Relaxed surfaces of BCuS2 (C222)

Miller indices refer to the conventional cell with roughly a = 5.1 Å, b = 13.6 Å, c = 4.9 Å. A slab's termination, or an adsorbate's site, needn't be the most stable one. Unless it was free, the lattice is the bulk crystal's, which may come from another functional.

A (101) slab (18 B, 18 Cu and 36 S atoms), relaxed in r2SCAN:
72
Lattice="7.0405 0 0 0 13.6464 0 0 0 23.3185" pbc="T T F"
S 1.268 9.979 6.71
S 5.291 5.548 6.785
S 1.847 0.865 6.855
S 4.876 1.298 7.406
S 1.337 5.748 7.439
Cu 3.244 9.42 7.512
S 5.32 10.335 7.464
Cu 6.915 0.24 7.614
Cu 3.38 4.82 7.584
B 3.32 0.289 7.712
B 6.659 4.888 7.725
B 6.998 9.429 7.801
Cu 1.388 11.087 8.686
Cu 1.612 2.07 8.762
S 6.699 3.359 8.82
Cu 5.037 6.621 8.811
S 3.32 12.405 8.791
B 5.074 2.281 9.049
B 1.522 6.836 9.038
S 6.933 7.944 8.972
B 4.982 11.365 9.045
S 3.112 7.935 9.147
S 3.44 3.36 9.257
S 6.638 12.415 9.262
S 1.573 5.666 10.621
S 4.76 10.203 10.62
S 5.135 1.097 10.651
Cu 3.167 13.622 10.734
B 3.17 4.525 10.813
Cu 6.733 4.509 10.767
B 3.207 9.039 10.802
Cu 6.706 9.117 10.839
B 6.714 13.597 10.816
S 1.212 1.138 10.859
S 4.811 5.629 10.923
S 1.632 10.215 10.914
S 2.912 3.392 12.405
S 6.775 12.453 12.396
B 1.338 2.216 12.517
Cu 4.879 2.294 12.48
B 4.871 6.774 12.503
S 3.332 7.961 12.459
B 1.375 11.348 12.506
Cu 1.378 6.799 12.584
Cu 4.852 11.332 12.551
S 6.825 3.38 12.698
S 6.45 7.92 12.668
S 2.972 12.49 12.698
S 4.947 5.592 14.057
S 1.104 10.184 14.062
S 1.433 1.112 14.171
B 3.023 0.013 14.28
S 4.652 1.121 14.347
B 6.603 4.542 14.273
B 6.512 9.104 14.269
S 1.224 5.582 14.527
S 4.886 10.182 14.499
Cu 6.548 13.444 14.507
Cu 3.156 4.264 14.632
Cu 2.933 8.893 14.557
B 4.587 2.606 15.517
B 1.225 7.112 15.606
B 4.926 11.711 15.594
Cu 4.67 7.064 15.705
Cu 1.165 11.643 15.734
Cu 1.301 2.597 15.807
S 6.265 3.512 15.854
S 6.71 8.121 15.912
S 3.208 12.571 15.88
S 2.698 7.688 16.463
S 6.294 12.371 16.534
S 3.276 3.155 16.609

A (130) slab (12 B, 12 Cu and 24 S atoms), relaxed in r2SCAN with the first 24 atoms held:
48
Lattice="4.8614 0 0 0 10.2426 0 0 0 26.3138" pbc="T T F"
S 3.694 6.501 10.463
Cu 0 1.515 10.649
B 0 4.95 10.625
Cu 0 8.386 10.602
S 3.378 10.071 10.625
S 3.694 3.399 10.788
S 1.168 4.963 12.185
B 2.431 0.009 12.335
S 1.483 1.728 12.322
B 2.431 3.447 12.308
Cu 2.431 6.849 12.322
S 1.168 8.736 12.459
S 3.694 0.056 13.855
Cu 0 1.941 13.994
S 3.378 3.627 14.018
Cu 0 5.313 14.042
B 0 8.748 14.018
S 3.694 7.197 14.181
S 1.168 8.761 15.577
Cu 2.431 0.405 15.714
B 2.431 3.807 15.728
S 1.483 5.526 15.714
B 2.431 7.245 15.701
S 1.168 2.291 15.851
S 3.891 2.672 6.86
S 3.189 6.353 7.171
S 3.544 9.945 7.425
Cu 4.529 4.635 7.504
Cu 4.583 7.998 7.594
B 4.546 1.241 7.692
Cu 2.554 3.091 8.727
S 1.204 1.227 8.77
B 2.474 6.483 8.887
S 1.44 8.194 8.925
B 2.36 9.871 8.931
S 1.193 4.941 9.058
S 3.695 3.851 17.289
B 4.852 2.313 17.406
S 3.363 7.417 17.383
S 3.751 0.658 17.507
Cu 0.141 5.707 17.592
Cu 0.147 9.004 17.578
B 2.207 0.67 18.517
B 2.019 7.627 18.661
Cu 2.028 4.261 18.798
S 1.136 2.151 19.003
S 1.564 9.336 19.32
S 1.273 6.226 19.532

A (031) slab (21 B, 21 Cu and 42 S atoms), relaxed in r2SCAN:
84
Lattice="5.0927 0 0 0 19.9731 0 0 0 24.4704" pbc="T T F"
S 1.549 0.142 6.768
S 1.711 6.204 7.141
S 0.853 16.406 7.062
S 1.518 3.112 7.172
S 1.095 12.847 7.185
S 1.255 9.209 7.504
Cu 2.255 14.726 7.514
Cu 2.167 18.125 7.484
Cu 2.311 11.118 7.586
B 2.268 1.457 7.711
B 2.263 4.621 7.898
B 2.293 7.766 8.056
Cu 0.196 19.579 8.626
B 0.089 12.87 8.736
S 4.086 14.509 8.734
B 0.056 16.223 8.724
S 3.985 7.912 8.752
S 4.094 11.158 8.769
Cu 0.241 6.058 8.884
S 3.642 1.223 8.99
Cu 0.08 2.904 9.003
B 0.027 9.57 8.958
S 3.845 17.748 8.962
S 3.575 4.591 9.168
S 1.295 16.321 10.294
Cu 2.542 7.679 10.402
Cu 2.563 14.463 10.351
Cu 2.581 11.11 10.486
S 1.041 12.799 10.473
B 2.575 17.8 10.459
S 1.507 19.479 10.487
S 1.062 9.382 10.618
B 2.6 1.092 10.684
S 1.533 2.73 10.74
B 2.591 4.372 10.84
S 1.286 5.842 10.884
B 5.085 12.661 12.097
Cu 0.026 16.01 12.097
S 4.008 7.675 12.205
B 5.076 9.324 12.235
S 3.841 14.164 12.185
S 3.62 17.634 12.157
Cu 0.072 19.31 12.235
S 3.62 1.013 12.313
S 3.841 4.484 12.285
S 4.008 10.972 12.265
Cu 0.026 2.638 12.373
B 5.085 5.986 12.374
S 1.286 12.805 13.587
B 2.591 14.275 13.63
S 1.533 15.918 13.731
B 2.6 17.556 13.786
S 1.062 9.266 13.853
B 2.575 0.847 14.011
S 1.041 5.849 13.998
Cu 2.581 7.537 13.985
S 1.507 19.142 13.983
Cu 2.563 4.185 14.12
Cu 2.542 10.968 14.069
S 1.295 2.326 14.176
S 3.575 14.057 15.302
S 3.845 0.9 15.509
B 0.027 9.077 15.513
Cu 0.08 15.743 15.467
S 3.642 17.424 15.481
Cu 0.241 12.59 15.586
B 0.056 2.425 15.746
S 4.086 4.138 15.736
B 0.089 5.778 15.735
S 4.094 7.49 15.701
S 3.985 10.735 15.719
Cu 0.196 19.041 15.844
B 2.293 10.881 16.415
B 2.263 14.027 16.573
B 2.268 17.19 16.76
Cu 2.311 7.53 16.885
Cu 2.167 0.523 16.987
Cu 2.255 3.922 16.956
S 1.255 9.439 16.967
S 1.095 5.801 17.286
S 1.711 12.444 17.33
S 1.518 15.536 17.298
S 0.853 2.241 17.408
S 1.549 18.505 17.702
